Relaxed structures from a DFT study of the aqueous equilibrium [Ga(CH3N5)(OH)(H2O)4]²⁺ + CH2N5⁻ ⇌ [Ga(CH3N5)2(OH)2(H2O)2]⁺ + H2O; ligand, in any protonation state: 5-aminotetrazolate

They can include metastable forms and fragments. Learned potentials proposed many of the starting structures.

A dissolved species (2 C, 1 Ga, 12 H, 10 N and 4 O atoms, charge +1, singlet), relaxed in B3LYP-D4 in a continuum of water:
29
pbc="F F F"
Ga -0.822 -0.103 0.288
N -0.504 -0.446 -3.168
C 0.033 0.634 -2.614
N 0.014 0.948 -1.305
N 0.646 2.134 -1.16
N 1.053 2.564 -2.288
N 0.687 1.65 -3.217
H -0.378 -0.641 -4.156
H -0.881 -1.143 -2.505
N 1.48 0.569 2.825
C 1.775 -0.411 1.981
N 1.018 -0.823 0.945
N 1.66 -1.857 0.356
N 2.756 -2.102 0.955
N 2.859 -1.216 1.974
H 2.146 0.864 3.532
H 0.635 1.115 2.591
O -0.792 1.383 1.46
O -1.195 -1.635 -0.76
O -1.741 -1.097 1.966
O -2.763 0.54 -0.393
H 0.907 1.779 -4.205
H 3.664 -1.219 2.602
H -0.538 2.187 0.983
H -0.524 -2.318 -0.613
H -2.384 -1.777 1.707
H -2.211 -0.499 2.57
H -3.223 1.107 0.248
H -3.375 -0.186 -0.597

A dissolved species (2 C, 1 Ga, 10 H, 10 N and 3 O atoms, charge +1, singlet), relaxed in B3LYP-D4 in a continuum of water:
26
pbc="F F F"
Ga 0.832 0.258 0.511
N -0.088 -2.712 2.213
C -0.383 -2.594 0.925
N -0.112 -1.542 0.127
N -0.576 -1.838 -1.112
N -1.106 -2.994 -1.123
N -1.001 -3.494 0.131
H -0.379 -3.529 2.74
H 0.323 -1.889 2.669
N 0.361 1.892 -2.385
C -0.658 1.855 -1.539
N -1.892 2.379 -1.686
N -2.63 2.117 -0.581
N -1.895 1.461 0.222
N -0.668 1.278 -0.321
H 1.207 1.365 -2.136
H 0.258 2.313 -3.304
O 0.848 -0.105 2.315
O 2.133 0.187 -0.801
O 1.674 2.256 0.884
H -1.364 -4.419 0.367
H -2.282 2.895 -2.476
H 1.298 0.576 2.834
H 2.217 -0.7 -1.179
H 1.259 2.743 1.615
H 2.624 2.242 1.092

A dissolved species (2 C, 1 Ga, 12 H, 10 N and 4 O atoms, charge +1, singlet), relaxed in B3LYP-D4 in a continuum of water:
29
pbc="F F F"
Ga -0.06 0.315 -0.787
N -1.115 2.979 1.157
C -0.652 1.905 1.782
N -0.176 0.784 1.206
N 0.181 -0.066 2.198
N -0.047 0.456 3.334
N -0.57 1.684 3.112
H -1.365 3.812 1.682
H -0.955 3.003 0.138
N 2.128 -1.987 0.706
C 0.968 -2.474 0.119
N 0.63 -3.75 -0.061
N -0.558 -3.72 -0.691
N -0.935 -2.497 -0.884
N 0.017 -1.676 -0.396
H 2.807 -2.726 0.891
H 1.922 -1.475 1.57
O 0.156 -0.295 -2.818
O -0.22 2.101 -1.318
O 2.005 0.386 -0.694
O -2.125 -0.027 -0.91
H -0.835 2.297 3.884
H -0.091 0.377 -3.476
H -0.304 -1.11 -3.082
H -0.753 2.2 -2.119
H 2.371 -0.439 -0.269
H 2.425 0.457 -1.568
H -2.274 -0.98 -1.092
H -2.574 0.467 -1.616

A dissolved species (2 C, 1 Ga, 8 H, 10 N and 2 O atoms, charge +1, singlet), relaxed in B3LYP-D4 in a continuum of water:
23
pbc="F F F"
Ga 0.017 -1.382 -0.02
N 2.499 0.919 -0.193
C 1.944 0.506 -1.322
N 0.953 -0.402 -1.454
N 0.671 -0.528 -2.777
N 1.422 0.241 -3.452
N 2.224 0.898 -2.581
H 3.275 1.575 -0.206
H 2.212 0.456 0.677
N -1.135 0.745 2.382
C -1.905 0.492 1.337
N -1.623 -0.325 0.297
N -2.68 -0.299 -0.557
N -3.578 0.475 -0.107
N -3.132 0.982 1.066
H -0.227 0.27 2.43
H -1.448 1.371 3.118
O -0.29 -3.051 -0.654
O 0.99 -0.915 1.472
H 2.921 1.571 -2.905
H -3.697 1.636 1.611
H -0.85 -3.574 -0.059
H 1.438 -1.662 1.897

A dissolved species with 12 outer waters (2 C, 1 Ga, 36 H, 10 N and 16 O atoms, charge +1, singlet), relaxed in B3LYP-D4 in a continuum of water:
65
pbc="F F F"
Ga -1.272 0.296 0.019
N -0.804 0.469 -3.495
C -0.532 1.549 -2.771
N -0.677 1.677 -1.438
N -0.3 2.934 -1.112
N 0.061 3.576 -2.154
N -0.072 2.741 -3.208
H -0.603 0.446 -4.498
H -1.079 -0.363 -2.952
N 1.169 0.694 2.542
C 1.539 0.121 1.39
N 0.742 -0.184 0.351
N 1.515 -0.777 -0.587
N 2.721 -0.861 -0.178
N 2.77 -0.312 1.056
H 1.907 1.051 3.164
H 0.262 1.178 2.489
O -1.231 1.664 1.372
O -1.496 -1.069 -1.299
O -1.892 -0.995 1.529
O -3.292 0.831 -0.401
H 0.163 3.03 -4.19
H 3.665 -0.261 1.6
H -0.849 2.467 0.983
H -1.037 -1.898 -1.062
H -2.308 -1.848 1.206
H -2.523 -0.632 2.216
H -3.725 1.288 0.354
H -3.838 0.05 -0.649
O -3.567 -0.1 3.416
H -3.805 0.773 3.021
H -4.387 -0.617 3.412
O 5.07 -0.077 2.535
H 5.804 0.388 2.056
H 5.455 -0.891 2.895
O -2.939 -3.306 0.681
H -3.499 -2.934 -0.033
H -2.109 -3.578 0.223
O -4.036 -1.657 -1.303
H -3.047 -1.501 -1.442
H -4.418 -1.817 -2.179
O 3.456 1.513 4.146
H 4.103 0.945 3.668
H 3.448 1.174 5.054
O 0.53 3.231 -5.838
H -0.062 3.849 -6.293
H 0.272 2.336 -6.164
O -0.189 0.615 -6.388
H -0.926 0.478 -7.004
H 0.526 0.051 -6.727
O -3.73 2.165 1.956
H -2.732 2.114 1.811
H -3.95 3.093 2.123
O 6.965 1.307 1.164
H 7.218 0.873 0.333
H 7.802 1.429 1.64
O -0.481 -3.638 -0.52
H 0.22 -3.671 0.182
H -0.265 -4.347 -1.143
O 1.324 -3.672 1.513
H 0.92 -3.067 2.186
H 2.178 -3.273 1.289
O 0.007 -2.062 3.29
H -0.681 -1.716 2.677
H 0.541 -1.272 3.483

A dissolved species with 12 outer waters (2 C, 1 Ga, 34 H, 10 N and 15 O atoms, charge +1, singlet), relaxed in B3LYP-D4 in a continuum of water:
62
pbc="F F F"
Ga 0.974 0.373 0.369
N 0.653 -2.872 1.795
C -0.113 -2.575 0.745
N -0.129 -1.409 0.07
N -1.026 -1.551 -0.934
N -1.547 -2.716 -0.907
N -1 -3.381 0.127
H 0.48 -3.724 2.318
H 1.144 -2.076 2.219
N -0.309 2.228 -2.129
C -1.089 2 -1.071
N -2.372 2.374 -0.895
N -2.791 1.963 0.317
N -1.818 1.366 0.881
N -0.74 1.367 0.063
H 0.559 1.686 -2.166
H -0.769 2.436 -3.02
O 1.431 -0.234 2.05
O 1.829 0.285 -1.289
O 1.872 2.23 0.584
H -1.283 -4.375 0.359
H -3.02 2.838 -1.582
H 2.223 0.188 2.446
H 1.737 -0.579 -1.714
H 1.966 2.588 1.521
H 2.764 2.254 0.17
O -1.669 -5.919 0.747
H -1.196 -6.556 0.155
H -2.611 -6.125 0.647
O -2.128 2.073 -4.441
H -2.215 1.152 -4.099
H -2.069 2 -5.405
O 5.57 0.703 1.199
H 5.873 -0.199 1.013
H 5.087 0.986 0.384
O -4.976 0.598 -2.367
H -4.864 1.554 -2.514
H -4.098 0.226 -2.599
O -0.119 2.72 4.431
H -0.01 2.657 5.392
H -0.422 1.82 4.142
O -0.3 -7.658 -0.872
H -0.153 -7.3 -1.762
H 0.592 -7.831 -0.53
O 4.1 1.602 -0.919
H 4.441 2.083 -1.688
H 3.356 1.024 -1.244
O 3.759 0.821 3.22
H 4.461 0.754 2.521
H 4.119 0.386 4.007
O -0.869 0.291 3.435
H -0.004 0.044 3.017
H -1.399 0.603 2.674
O -2.421 -0.345 -3.146
H -1.847 -0.609 -2.391
H -2.508 -1.143 -3.689
O -3.985 3.284 -2.886
H -4.179 4.22 -3.047
H -3.381 2.988 -3.613
O 2.225 3.098 3.044
H 2.816 2.348 3.281
H 1.402 2.964 3.576
